Relaxed surfaces of Fe3Ni (Cmmm)

Miller indices refer to the conventional cell with roughly a = 2.9 Å, b = 4.0 Å, c = 8.0 Å. A slab's termination, or an adsorbate's site, needn't be the most stable one. Unless it was free, the lattice is the bulk crystal's, which may come from another functional.

A (112) slab (18 Fe and 6 Ni atoms, net moment 54.2 μB), relaxed in r2SCAN:
24
Lattice="2.4715 0 0 -1.2219 9.1287 0 0 0 24.3749" pbc="T T F"
Fe 0.829 1.157 7.111
Fe -0.058 3.47 7.066
Fe 0.479 7.939 7.113
Ni 1.428 5.702 7.203
Fe 1.594 2.312 9.133
Ni 0.513 4.532 9.114
Fe -0.271 6.806 9.146
Fe -1.157 9.113 9.135
Fe 1.529 5.537 11.138
Fe 0.95 1.07 11.189
Ni 0.019 3.301 11.17
Fe 0.646 7.884 11.189
Ni 1.828 2.07 13.205
Fe 0.896 4.3 13.186
Fe -0.022 6.615 13.186
Fe -0.904 8.962 13.236
Fe 0.252 3.058 15.242
Fe -0.689 5.386 15.24
Fe 0.896 7.693 15.229
Ni 1.334 0.839 15.261
Ni -0.803 8.797 17.172
Fe 1.905 1.901 17.309
Fe 1.018 4.213 17.264
Fe 0.146 6.56 17.262

A (111) slab (30 Fe and 10 Ni atoms, net moment 90.9 μB), relaxed in r2SCAN:
40
Lattice="2.4715 0 0 -1.2219 16.2702 0 0 0 25.5677" pbc="T T F"
Ni 0.911 12.521 7.162
Fe 1.545 2.224 7.769
Fe -0.36 10.445 7.754
Fe -1.172 16.216 8.196
Fe 0.726 8.186 8.273
Fe -0.298 13.957 8.739
Fe 1.633 5.881 8.776
Ni 0.122 3.739 9.285
Ni 0.61 11.84 9.443
Fe 0.925 1.505 9.913
Fe 1.576 9.696 10.025
Fe 0.037 7.443 10.508
Fe 0.631 15.519 10.467
Fe 0.961 5.196 11.026
Fe -0.899 13.292 11.101
Ni 1.858 3.012 11.56
Ni 0.039 11.141 11.737
Fe 0.271 0.826 12.177
Fe 0.941 8.972 12.286
Fe 1.847 6.729 12.784
Fe 0 14.864 12.784
Fe 0.281 4.487 13.282
Fe 0.951 12.632 13.391
Ni 1.183 2.318 13.831
Ni -0.636 10.447 14.008
Fe 2.121 0.166 14.467
Fe 0.26 8.263 14.542
Fe 1.185 6.016 15.06
Fe -0.631 14.21 15.101
Fe 2.117 3.763 15.542
Fe 0.297 11.954 15.655
Ni 0.612 1.619 16.125
Ni 1.1 9.719 16.283
Fe -0.411 7.578 16.791
Fe 0.298 15.772 16.828
Fe 0.496 5.273 17.294
Fe 1.172 13.513 17.372
Fe 1.582 3.013 17.814
Fe -0.323 11.235 17.799
Ni 0.311 0.938 18.406

A (110) slab (15 Fe and 5 Ni atoms, net moment 45.8 μB), relaxed in r2SCAN with the first 8 atoms held:
20
Lattice="2.4715 0 0 0 7.7757 0 0 0 24.9003" pbc="T T F"
Fe 1.222 0 10.657
Ni 1.222 3.888 10.657
Fe 2.145 1.993 11.852
Fe 2.145 5.783 11.852
Fe 0.597 0 13.048
Ni 0.597 3.888 13.048
Fe 1.52 1.993 14.244
Fe 1.52 5.783 14.244
Fe 0.771 1.992 7.162
Fe 0.771 5.784 7.162
Fe 1.891 0 8.237
Ni 1.818 3.888 8.198
Fe 0.278 1.999 9.471
Fe 0.278 5.776 9.471
Fe 2.467 0 15.436
Ni 2.432 3.888 15.424
Fe 0.902 2.022 16.679
Fe 0.902 5.754 16.679
Fe 1.931 0 17.734
Ni 2.105 3.888 17.768

A (100) slab (21 Fe and 7 Ni atoms, net moment 64.5 μB), relaxed in r2SCAN:
28
Lattice="3.9121 0 0 0 7.7757 0 0 0 23.2037" pbc="T T F"
Fe 1.956 2.173 7.071
Ni 0 3.888 7.103
Fe 1.956 5.603 7.071
Fe 0 0 7.164
Fe 1.956 0 8.571
Fe 0 1.989 8.57
Ni 1.956 3.888 8.62
Fe 0 5.787 8.57
Fe 0 0 10.093
Fe 1.956 1.976 10.105
Ni 0 3.888 10.099
Fe 1.956 5.799 10.105
Fe 1.956 0 11.602
Fe 0 1.993 11.602
Ni 1.956 3.888 11.602
Fe 0 5.783 11.602
Fe 0 0 13.111
Fe 1.956 1.976 13.098
Ni 0 3.888 13.105
Fe 1.956 5.799 13.098
Fe 1.956 0 14.633
Fe 0 1.989 14.634
Ni 1.956 3.888 14.584
Fe 0 5.787 14.634
Fe 0 0 16.04
Fe 1.956 2.173 16.133
Ni 0 3.888 16.101
Fe 1.956 5.603 16.133
